Relaxed structures from a DFT study of the reaction O-H* + O-AlCl2* → (O)2AlCl* + HCl (later ligand exchange; following O-H* + AlCl3 → O-AlCl2* + HCl; the grafted Al is bonded to one O and one OH of the surface) on amorphous InGaZnO4 with 6.9 OH per nm²

They can include metastable forms and reference structures, such as a clean host or a free molecule. Learned potentials proposed many of the starting structures, and made any amorphous part.

A slab (AlCl2Ga12H13In12O55Zn12), relaxed in r2SCAN+rVV10 with the first 49 atoms held:
107
Lattice="10.829 0 0 0.3179 10.7511 0 0 0 27.5" pbc="T T F"
H 6.159 1.301 6.038
H 9.985 6.903 6
O 6.706 1.677 6.732
H 1.831 8.44 6.737
O 10.09 6.826 6.95
O 8.868 9.608 7.05
H 6.772 5.285 7.134
O 2.513 8.651 7.381
H 3.297 10.146 7.561
Zn 3.717 7.121 7.902
Zn 6.086 3.032 8.03
O 6.423 4.947 7.963
O 2.601 5.678 8.016
In 7.698 0.346 8.124
Zn 0.766 6.134 8.088
Ga 9.493 8.29 8.071
O 3.888 10.652 8.162
O 5.386 7.717 8.442
O 4.489 2.702 9.114
O 0.259 7.92 9.051
O 1.716 3.176 9.243
Zn 1.709 9.127 9.236
Ga 4.83 9.322 9.173
O 7.258 2.042 9.269
In 2.622 1.39 9.402
H 9.552 5.044 9.396
O 10.501 5.272 9.447
O 6.345 10.305 9.376
O 8.415 7.617 9.45
In 3.377 4.463 9.578
In 6.727 6.307 9.645
O 9.246 10.389 9.787
O 0.994 0.127 9.881
O 3.435 8.629 10.243
In 5.629 1.426 10.6
O 8.09 4.944 10.619
O 4.987 5.459 10.582
Ga 10.218 0.599 10.681
O 9.913 2.411 10.734
Zn 8.079 2.971 10.749
In 10.23 7.105 10.838
In 7.68 9.351 10.783
In 0.573 3.853 10.89
O 3.678 0.929 11.12
O 2.184 5.177 11.183
Zn 4.381 7.154 11.381
O 6.287 7.765 11.385
O 6.467 2.804 11.964
Zn 2.419 8.977 11.968
O 0.558 8.512 11.877
O 6.577 0.076 11.976
O 1.541 2.349 12.196
O 10.407 5.539 12.204
Zn 5.685 4.58 12.288
Ga 8.686 4.982 12.443
O 9.976 0.336 12.523
O 8.751 8.304 12.458
Ga 2.922 1.218 12.863
O 3.305 7.346 12.903
Ga 7.092 7.544 13.069
Ga 10.249 9.323 13.088
O 8.902 3.303 13.191
O 7.182 5.723 13.206
In 2.312 5.445 13.284
O 3.042 10.14 13.3
In 10.739 2.163 13.493
In 6.561 1.288 13.597
O 4.271 4.631 13.65
O 4.445 1.69 13.885
O 6.026 8.467 14.214
Zn 4.124 8.609 14.164
O 0.981 4.108 14.502
O 1.569 1.282 14.634
Ga 4.772 3.284 14.766
O 10.772 9.543 14.821
O 1.396 6.6 14.867
Zn 1.823 10.149 14.946
O 7.447 0.051 15.03
O 6.62 2.975 14.996
Ga 8.417 3.424 15.017
H 1.895 7.294 15.34
O 9.727 2.154 15.427
O 9.133 5.05 15.439
Ga 6.921 9.276 15.631
O 2.947 8.758 15.741
Zn 9.203 0.345 15.766
Ga 0.205 5.429 15.756
O 8.292 8.103 15.887
In 1.557 2.705 16.08
O 3.678 3.223 16.291
Zn 10.24 8.565 16.504
H 3.538 8.989 16.475
Ga 8.486 6.402 16.574
O 5.56 9.481 16.82
H 3.831 3.929 16.93
O 10.302 6.731 16.956
O 0.925 4.346 17.189
O 10.199 10.275 17.36
O 7.106 5.695 17.462
H 5.756 10.101 17.527
O 1.422 1.171 17.598
H 0.323 4.178 17.93
H 6.618 6.351 17.968
H 2.223 1.033 18.116
Al 10.769 0.523 18.449
Cl 9.638 2.309 18.875
Cl 1.099 10.248 20.102

A slab (AlCl2Ga12H13In12O55Zn12), relaxed in r2SCAN+rVV10 with the first 49 atoms held:
107
Lattice="10.829 0 0 0.3179 10.7511 0 0 0 27.5" pbc="T T F"
H 6.159 1.301 6.038
H 9.985 6.903 6
O 6.706 1.677 6.732
H 1.831 8.44 6.737
O 10.09 6.826 6.95
O 8.868 9.608 7.05
H 6.772 5.285 7.134
O 2.513 8.651 7.381
H 3.297 10.146 7.561
Zn 3.717 7.121 7.902
Zn 6.086 3.032 8.03
O 6.423 4.947 7.963
O 2.601 5.678 8.016
In 7.698 0.346 8.124
Zn 0.766 6.134 8.088
Ga 9.493 8.29 8.071
O 3.888 10.652 8.162
O 5.386 7.717 8.442
O 4.489 2.702 9.114
O 0.259 7.92 9.051
O 1.716 3.176 9.243
Zn 1.709 9.127 9.236
Ga 4.83 9.322 9.173
O 7.258 2.042 9.269
In 2.622 1.39 9.402
H 9.552 5.044 9.396
O 10.501 5.272 9.447
O 6.345 10.305 9.376
O 8.415 7.617 9.45
In 3.377 4.463 9.578
In 6.727 6.307 9.645
O 9.246 10.389 9.787
O 0.994 0.127 9.881
O 3.435 8.629 10.243
In 5.629 1.426 10.6
O 8.09 4.944 10.619
O 4.987 5.459 10.582
Ga 10.218 0.599 10.681
O 9.913 2.411 10.734
Zn 8.079 2.971 10.749
In 10.23 7.105 10.838
In 7.68 9.351 10.783
In 0.573 3.853 10.89
O 3.678 0.929 11.12
O 2.184 5.177 11.183
Zn 4.381 7.154 11.381
O 6.287 7.765 11.385
O 6.467 2.804 11.964
Zn 2.419 8.977 11.968
O 0.56 8.512 11.878
O 6.584 0.072 11.99
O 1.531 2.352 12.12
O 10.402 5.539 12.206
Zn 5.673 4.572 12.283
Ga 8.684 4.978 12.432
O 8.757 8.326 12.448
O 9.958 0.346 12.521
Ga 2.892 1.194 12.867
O 3.295 7.317 12.895
Ga 7.113 7.526 13.072
Ga 10.278 9.341 13.083
O 8.917 3.306 13.19
O 7.182 5.705 13.212
In 2.299 5.428 13.272
O 3.048 10.111 13.325
In 10.755 2.173 13.465
In 6.516 1.263 13.611
O 4.257 4.613 13.639
O 4.438 1.669 13.893
O 5.979 8.443 14.201
Zn 4.065 8.601 14.159
O 1.643 1.351 14.467
O 0.988 4.056 14.534
O 1.238 6.615 14.734
Ga 4.737 3.271 14.765
O 10.768 9.654 14.832
O 6.601 2.949 14.997
Ga 8.399 3.366 14.992
O 7.33 0.048 15.167
H 1.782 7.318 15.158
Zn 1.852 10.332 15.214
O 9.693 2.088 15.419
O 8.404 7.893 15.437
O 9.132 4.933 15.544
Ga 7.067 9.123 15.509
Ga 0.22 5.356 15.735
O 2.789 8.679 15.661
Zn 9.18 0.312 15.774
In 1.594 2.595 16.103
Zn 10.317 8.416 16.234
O 3.673 3.234 16.298
Ga 8.526 6.376 16.533
H 3.089 8.454 16.549
H 3.732 4.061 16.806
O 10.341 6.681 16.945
O 1.445 0.71 17.015
O 6.078 8.843 17.113
O 0.97 4.292 17.161
Cl 4.008 6.359 17.385
O 9.945 10.018 17.353
H 0.706 0.492 17.596
O 7.166 6.223 17.631
H 5.843 9.621 17.631
Al 5.884 7.245 18.043
H 0.641 4.423 18.054
H 9.369 9.945 18.118
Cl 5.707 7.983 20.023

A slab (AlCl2Ga12H13In12O55Zn12), relaxed in r2SCAN+rVV10 with the first 49 atoms held:
107
Lattice="10.829 0 0 0.3179 10.7511 0 0 0 27.5" pbc="T T F"
H 6.159 1.301 6.038
H 9.985 6.903 6
O 6.706 1.677 6.732
H 1.832 8.44 6.737
O 10.09 6.826 6.95
O 8.868 9.608 7.05
H 6.772 5.285 7.134
O 2.513 8.651 7.381
H 3.297 10.146 7.561
Zn 3.717 7.121 7.902
Zn 6.086 3.032 8.03
O 6.423 4.947 7.963
O 2.601 5.678 8.016
In 7.698 0.346 8.124
Zn 0.766 6.134 8.088
Ga 9.493 8.29 8.071
O 3.888 10.652 8.162
O 5.386 7.717 8.442
O 4.489 2.702 9.114
O 0.259 7.92 9.051
O 1.716 3.176 9.243
Zn 1.709 9.127 9.236
Ga 4.83 9.322 9.173
O 7.258 2.042 9.269
In 2.622 1.39 9.402
H 9.552 5.044 9.396
O 10.501 5.272 9.447
O 8.415 7.617 9.45
O 6.345 10.305 9.376
In 3.377 4.463 9.578
In 6.727 6.307 9.645
O 9.246 10.39 9.787
O 0.994 0.127 9.881
O 3.435 8.628 10.243
In 5.629 1.426 10.6
O 8.09 4.944 10.619
O 4.987 5.459 10.582
Ga 10.218 0.599 10.681
O 9.913 2.411 10.734
Zn 8.079 2.971 10.749
In 10.23 7.105 10.838
In 7.68 9.351 10.783
In 0.573 3.853 10.89
O 3.678 0.929 11.12
O 2.184 5.177 11.183
Zn 4.381 7.154 11.381
O 6.286 7.765 11.385
O 6.467 2.804 11.964
Zn 2.419 8.978 11.968
O 0.558 8.512 11.877
O 6.576 0.077 11.975
O 1.542 2.349 12.196
O 10.407 5.538 12.203
Zn 5.685 4.579 12.287
Ga 8.687 4.98 12.444
O 9.978 0.336 12.523
O 8.75 8.304 12.456
Ga 2.922 1.218 12.863
O 3.306 7.347 12.904
Ga 7.09 7.542 13.069
Ga 10.249 9.324 13.087
O 8.901 3.302 13.192
O 7.182 5.721 13.205
In 2.314 5.445 13.284
O 3.042 10.14 13.299
In 10.74 2.165 13.494
In 6.563 1.287 13.597
O 4.272 4.631 13.651
O 4.446 1.689 13.885
O 6.027 8.462 14.216
Zn 4.124 8.612 14.166
O 0.981 4.107 14.501
O 1.569 1.281 14.634
Ga 4.772 3.283 14.767
O 10.769 9.542 14.822
O 1.392 6.601 14.86
Zn 1.819 10.149 14.943
O 7.454 0.046 15.022
O 6.62 2.974 14.996
Ga 8.417 3.424 15.02
H 1.891 7.294 15.336
O 9.729 2.154 15.428
O 9.135 5.05 15.443
Ga 6.924 9.275 15.631
O 2.942 8.761 15.74
Zn 9.205 0.344 15.764
Ga 0.206 5.429 15.753
O 8.29 8.102 15.905
In 1.555 2.703 16.081
O 3.676 3.227 16.29
Zn 10.239 8.564 16.509
H 3.532 9.001 16.473
Ga 8.492 6.399 16.585
O 5.556 9.507 16.808
H 3.822 3.94 16.922
O 10.31 6.73 16.957
O 0.93 4.347 17.188
O 10.193 10.275 17.361
O 7.128 5.672 17.481
H 5.753 10.146 17.498
O 1.418 1.168 17.598
H 0.329 4.182 17.929
H 6.662 6.307 18.031
H 2.22 1.027 18.113
Al 10.764 0.522 18.449
Cl 9.635 2.311 18.869
Cl 1.082 10.247 20.107

A slab (AlCl2Ga12H13In12O55Zn12), relaxed in r2SCAN+rVV10 with the first 49 atoms held:
107
Lattice="10.829 0 0 0.3179 10.7511 0 0 0 27.5" pbc="T T F"
H 6.159 1.301 6.038
H 9.985 6.903 6
O 6.706 1.677 6.732
H 1.831 8.44 6.737
O 10.09 6.826 6.95
O 8.868 9.608 7.05
H 6.772 5.285 7.134
O 2.513 8.651 7.381
H 3.297 10.146 7.561
Zn 3.717 7.121 7.902
Zn 6.086 3.032 8.03
O 6.423 4.947 7.963
O 2.601 5.678 8.016
In 7.698 0.346 8.124
Zn 0.766 6.134 8.088
Ga 9.493 8.29 8.071
O 3.888 10.652 8.162
O 5.386 7.717 8.442
O 4.489 2.702 9.114
O 0.259 7.92 9.051
O 1.716 3.176 9.243
Zn 1.709 9.127 9.236
Ga 4.83 9.322 9.173
O 7.258 2.042 9.269
In 2.622 1.39 9.402
H 9.552 5.044 9.396
O 10.501 5.272 9.447
O 6.345 10.305 9.376
O 8.415 7.617 9.45
In 3.377 4.463 9.578
In 6.727 6.307 9.645
O 9.246 10.389 9.787
O 0.994 0.127 9.881
O 3.435 8.629 10.243
In 5.629 1.426 10.6
O 8.09 4.944 10.619
O 4.987 5.459 10.582
Ga 10.218 0.599 10.681
O 9.913 2.411 10.734
Zn 8.079 2.971 10.749
In 10.23 7.105 10.838
In 7.68 9.351 10.783
In 0.573 3.853 10.89
O 3.678 0.929 11.12
O 2.184 5.177 11.183
Zn 4.381 7.154 11.381
O 6.287 7.765 11.385
O 6.467 2.804 11.964
Zn 2.419 8.977 11.968
O 0.554 8.532 11.844
O 6.56 0.07 11.982
O 10.427 5.541 12.199
O 1.529 2.355 12.265
Zn 5.684 4.576 12.286
Ga 8.701 4.997 12.424
O 8.75 8.299 12.449
O 9.985 0.356 12.533
Ga 2.912 1.213 12.835
O 3.294 7.356 12.892
Ga 7.089 7.537 13.065
Ga 10.256 9.334 13.064
O 8.924 3.335 13.18
O 7.195 5.715 13.21
In 2.273 5.449 13.269
O 2.972 10.171 13.328
In 6.515 1.261 13.619
In 10.743 2.189 13.607
O 4.235 4.646 13.62
O 4.397 1.687 13.89
O 6.002 8.42 14.213
Zn 4.098 8.606 14.18
O 0.975 4.068 14.578
Ga 4.721 3.299 14.736
O 1.233 6.668 14.695
O 1.447 1.308 14.832
O 10.725 9.533 14.809
O 6.555 3 14.941
Ga 8.323 3.482 14.961
Zn 1.793 10.172 15.016
O 7.34 0.01 15.074
H 1.79 7.318 15.177
O 9.465 2.104 15.419
O 9.145 5.024 15.5
Zn 9.142 0.235 15.71
Ga 0.238 5.451 15.744
O 2.836 8.653 15.678
Ga 6.864 9.21 15.666
O 8.281 8.093 15.942
In 1.659 2.75 16.264
O 3.756 3.267 16.329
Zn 10.253 8.548 16.507
H 3.36 8.838 16.473
Ga 8.502 6.388 16.619
O 5.467 9.32 16.815
H 10.134 2.276 16.904
H 3.863 4.052 16.881
O 10.321 6.721 16.982
O 1.361 4.685 17.122
O 10.302 10.282 17.32
H 5.481 10.083 17.399
O 7.135 5.674 17.521
O 10.849 2.21 17.595
Cl 2.334 0.413 17.816
H 0.953 4.757 17.992
H 6.622 6.337 17.992
Al 0.141 0.568 18.285
Cl 10.701 0.436 20.362

A slab (AlClGa12H12In12O55Zn12), relaxed in r2SCAN+rVV10 with the first 49 atoms held:
105
Lattice="10.829 0 0 0.3179 10.7511 0 0 0 27.5" pbc="T T F"
H 6.159 1.301 6.038
H 9.985 6.903 6
O 6.706 1.677 6.732
H 1.831 8.44 6.737
O 10.09 6.826 6.95
O 8.868 9.608 7.05
H 6.772 5.285 7.134
O 2.513 8.651 7.381
H 3.297 10.146 7.561
Zn 3.717 7.121 7.902
Zn 6.086 3.032 8.03
O 6.423 4.947 7.963
O 2.601 5.678 8.016
In 7.698 0.346 8.124
Zn 0.766 6.134 8.088
Ga 9.493 8.29 8.071
O 3.888 10.652 8.162
O 5.386 7.717 8.442
O 4.489 2.702 9.114
O 0.259 7.92 9.051
O 1.716 3.176 9.243
Zn 1.709 9.127 9.236
Ga 4.83 9.322 9.173
O 7.258 2.042 9.269
In 2.622 1.39 9.402
H 9.552 5.044 9.396
O 10.501 5.272 9.447
O 6.345 10.305 9.376
O 8.415 7.617 9.45
In 3.377 4.463 9.578
In 6.727 6.307 9.645
O 9.246 10.389 9.787
O 0.994 0.127 9.881
O 3.435 8.629 10.243
In 5.629 1.426 10.6
O 8.09 4.944 10.619
O 4.987 5.459 10.582
Ga 10.218 0.599 10.681
O 9.913 2.411 10.734
Zn 8.079 2.971 10.749
In 10.23 7.105 10.838
In 7.68 9.351 10.783
In 0.573 3.853 10.89
O 3.678 0.929 11.12
O 2.184 5.177 11.183
Zn 4.381 7.154 11.381
O 6.287 7.765 11.385
O 6.467 2.804 11.964
Zn 2.419 8.977 11.968
O 0.543 8.545 11.849
O 6.558 0.078 11.985
O 10.425 5.514 12.179
Zn 5.655 4.55 12.324
Ga 8.694 4.988 12.416
O 8.746 8.267 12.421
O 9.995 0.369 12.539
O 1.498 2.302 12.453
Ga 2.968 1.214 12.797
O 3.322 7.415 12.921
Ga 7.086 7.492 13.035
Ga 10.203 9.342 13.048
O 8.899 3.34 13.185
O 7.178 5.682 13.188
In 2.314 5.484 13.269
O 2.856 10.24 13.358
In 6.458 1.306 13.619
O 4.195 4.603 13.605
In 10.672 2.207 13.715
O 4.366 1.712 13.89
O 6.021 8.352 14.176
Zn 4.096 8.598 14.386
O 1.076 6.546 14.59
O 0.889 3.94 14.672
O 10.562 9.539 14.806
O 6.505 3.034 14.933
Ga 4.626 3.319 14.873
Zn 1.646 10.068 14.872
Ga 8.265 3.503 14.963
O 7.275 0.048 15.062
H 1.582 7.275 15.056
O 9.44 2.156 15.444
O 8.983 5.11 15.478
O 2.515 8.438 15.552
Ga 6.758 9.265 15.615
Ga 10.876 5.43 15.702
Zn 9.011 0.336 15.787
O 1.221 0.974 15.833
O 8.095 8.228 16.249
O 5.038 9.526 16.172
In 1.82 2.965 16.376
O 3.77 3.355 16.42
H 2.749 8.546 16.487
Zn 10.102 8.663 16.583
Ga 8.404 6.462 16.71
H 4.765 10.164 16.837
O 10.233 6.822 16.904
O 0.795 4.609 17.24
O 10.247 10.42 17.348
Al 0.645 0.44 17.455
O 7.084 5.877 17.748
H 6.999 4.923 17.818
H 1.074 5.241 17.909
O 0.934 2.013 18.194
Cl 2.383 9.832 18.36
H 0.317 2.593 18.642

A slab (AlClGa12H12In12O55Zn12), relaxed in r2SCAN+rVV10 with the first 49 atoms held:
105
Lattice="10.829 0 0 0.3179 10.7511 0 0 0 27.5" pbc="T T F"
H 6.159 1.301 6.038
H 9.985 6.903 6
O 6.706 1.677 6.732
H 1.832 8.44 6.737
O 10.09 6.826 6.95
O 8.868 9.608 7.05
H 6.772 5.285 7.134
O 2.513 8.651 7.381
H 3.297 10.146 7.561
Zn 3.717 7.121 7.902
Zn 6.086 3.032 8.03
O 6.423 4.947 7.963
O 2.601 5.678 8.016
In 7.698 0.346 8.124
Zn 0.766 6.134 8.088
Ga 9.493 8.29 8.071
O 3.888 10.652 8.162
O 5.386 7.717 8.442
O 4.489 2.702 9.114
O 0.259 7.92 9.051
O 1.716 3.176 9.243
Zn 1.709 9.127 9.236
Ga 4.83 9.322 9.173
O 7.258 2.042 9.269
In 2.622 1.39 9.402
H 9.552 5.044 9.396
O 10.501 5.272 9.447
O 8.415 7.617 9.45
O 6.345 10.305 9.376
In 3.377 4.463 9.578
In 6.727 6.307 9.645
O 9.246 10.39 9.787
O 0.994 0.127 9.881
O 3.435 8.628 10.243
In 5.629 1.426 10.6
O 8.09 4.944 10.619
O 4.987 5.459 10.582
Ga 10.218 0.599 10.681
O 9.913 2.411 10.734
Zn 8.079 2.971 10.749
In 10.23 7.105 10.838
In 7.68 9.351 10.783
In 0.573 3.853 10.89
O 3.678 0.929 11.12
O 2.184 5.177 11.183
Zn 4.381 7.154 11.381
O 6.286 7.765 11.385
O 6.467 2.804 11.964
Zn 2.419 8.978 11.968
O 0.543 8.545 11.849
O 6.558 0.078 11.985
O 10.424 5.515 12.18
Zn 5.657 4.55 12.323
Ga 8.694 4.988 12.415
O 8.745 8.268 12.421
O 9.995 0.37 12.539
O 1.497 2.301 12.452
Ga 2.967 1.214 12.797
O 3.322 7.415 12.92
Ga 7.085 7.493 13.036
Ga 10.203 9.342 13.047
O 8.898 3.341 13.186
O 7.177 5.682 13.187
In 2.315 5.482 13.268
O 2.856 10.239 13.358
In 6.458 1.304 13.62
O 4.196 4.602 13.603
In 10.67 2.206 13.714
O 4.366 1.71 13.89
O 6.02 8.35 14.18
Zn 4.097 8.596 14.384
O 1.084 6.543 14.593
O 0.888 3.939 14.669
O 10.563 9.538 14.805
O 6.503 3.034 14.932
Ga 4.624 3.318 14.871
Zn 1.646 10.068 14.872
Ga 8.264 3.506 14.963
O 7.275 0.045 15.063
H 1.588 7.274 15.059
O 9.438 2.158 15.445
O 8.98 5.114 15.477
O 2.518 8.44 15.552
Ga 6.758 9.262 15.62
Ga 10.876 5.43 15.697
Zn 9.006 0.34 15.792
O 1.216 0.975 15.831
O 5.039 9.522 16.182
O 8.094 8.223 16.254
In 1.816 2.963 16.377
O 3.765 3.361 16.416
H 2.754 8.548 16.487
Zn 10.103 8.664 16.58
Ga 8.412 6.46 16.721
H 4.769 10.17 16.838
O 10.242 6.824 16.901
O 0.778 4.6 17.239
O 10.247 10.419 17.348
Al 0.643 0.442 17.455
O 7.124 5.865 17.791
H 7.057 4.91 17.866
H 1.037 5.229 17.918
O 0.924 2.016 18.197
Cl 2.387 9.839 18.357
H 0.284 2.603 18.603

A slab (AlClGa12H12In12O55Zn12), relaxed in r2SCAN+rVV10 with the first 49 atoms held:
105
Lattice="10.829 0 0 0.3179 10.7511 0 0 0 27.5" pbc="T T F"
H 6.159 1.301 6.038
H 9.985 6.903 6
O 6.706 1.677 6.732
H 1.831 8.44 6.737
O 10.09 6.826 6.95
O 8.868 9.608 7.05
H 6.772 5.285 7.134
O 2.513 8.651 7.381
H 3.297 10.146 7.561
Zn 3.717 7.121 7.902
Zn 6.086 3.032 8.03
O 6.423 4.947 7.963
O 2.601 5.678 8.016
In 7.698 0.346 8.124
Zn 0.766 6.134 8.088
Ga 9.493 8.29 8.071
O 3.888 10.652 8.162
O 5.386 7.717 8.442
O 4.489 2.702 9.114
O 0.259 7.92 9.051
O 1.716 3.176 9.243
Zn 1.709 9.127 9.236
Ga 4.83 9.322 9.173
O 7.258 2.042 9.269
In 2.622 1.39 9.402
H 9.552 5.044 9.396
O 10.501 5.272 9.447
O 6.345 10.305 9.376
O 8.415 7.617 9.45
In 3.377 4.463 9.578
In 6.727 6.307 9.645
O 9.246 10.389 9.787
O 0.994 0.127 9.881
O 3.435 8.629 10.243
In 5.629 1.426 10.6
O 8.09 4.944 10.619
O 4.987 5.459 10.582
Ga 10.218 0.599 10.681
O 9.913 2.411 10.734
Zn 8.079 2.971 10.749
In 10.23 7.105 10.838
In 7.68 9.351 10.783
In 0.573 3.853 10.89
O 3.678 0.929 11.12
O 2.184 5.177 11.183
Zn 4.381 7.154 11.381
O 6.287 7.765 11.385
O 6.467 2.804 11.964
Zn 2.419 8.977 11.968
O 0.54 8.549 11.851
O 6.554 0.075 11.987
O 10.42 5.512 12.179
Zn 5.657 4.549 12.323
O 1.497 2.289 12.447
Ga 8.69 4.984 12.427
O 8.743 8.269 12.427
O 9.989 0.372 12.54
Ga 2.975 1.213 12.802
O 3.33 7.417 12.92
Ga 7.082 7.492 13.033
Ga 10.2 9.344 13.053
O 8.875 3.326 13.186
O 7.165 5.682 13.178
In 2.332 5.473 13.268
O 2.863 10.235 13.363
In 6.478 1.318 13.611
O 4.207 4.595 13.611
In 10.658 2.225 13.693
O 4.375 1.703 13.898
O 6.027 8.338 14.199
Zn 4.105 8.62 14.365
O 0.921 3.951 14.636
O 1.115 6.567 14.579
O 10.558 9.536 14.813
O 6.514 3.031 14.925
Ga 4.637 3.313 14.885
Zn 1.642 10.065 14.876
O 7.304 0.045 15.046
Ga 8.264 3.531 14.989
H 1.623 7.285 15.058
O 9.023 5.17 15.34
O 9.462 2.192 15.456
O 2.549 8.455 15.56
Ga 6.767 9.282 15.616
Ga 10.897 5.445 15.652
Zn 9.023 0.373 15.797
O 1.228 0.959 15.853
O 5.06 9.554 16.215
O 8.053 8.222 16.328
In 1.804 2.956 16.366
O 3.752 3.36 16.416
H 2.79 8.58 16.491
Ga 8.43 6.44 16.647
Zn 10.087 8.676 16.599
H 4.825 10.333 16.728
O 10.244 6.829 16.872
O 0.755 4.597 17.198
O 10.236 10.431 17.356
Al 0.64 0.441 17.475
O 7.298 5.391 17.538
H 0.952 5.202 17.918
H 6.604 5.841 18.026
O 0.912 2.025 18.204
Cl 2.345 9.816 18.396
H 0.243 2.608 18.569
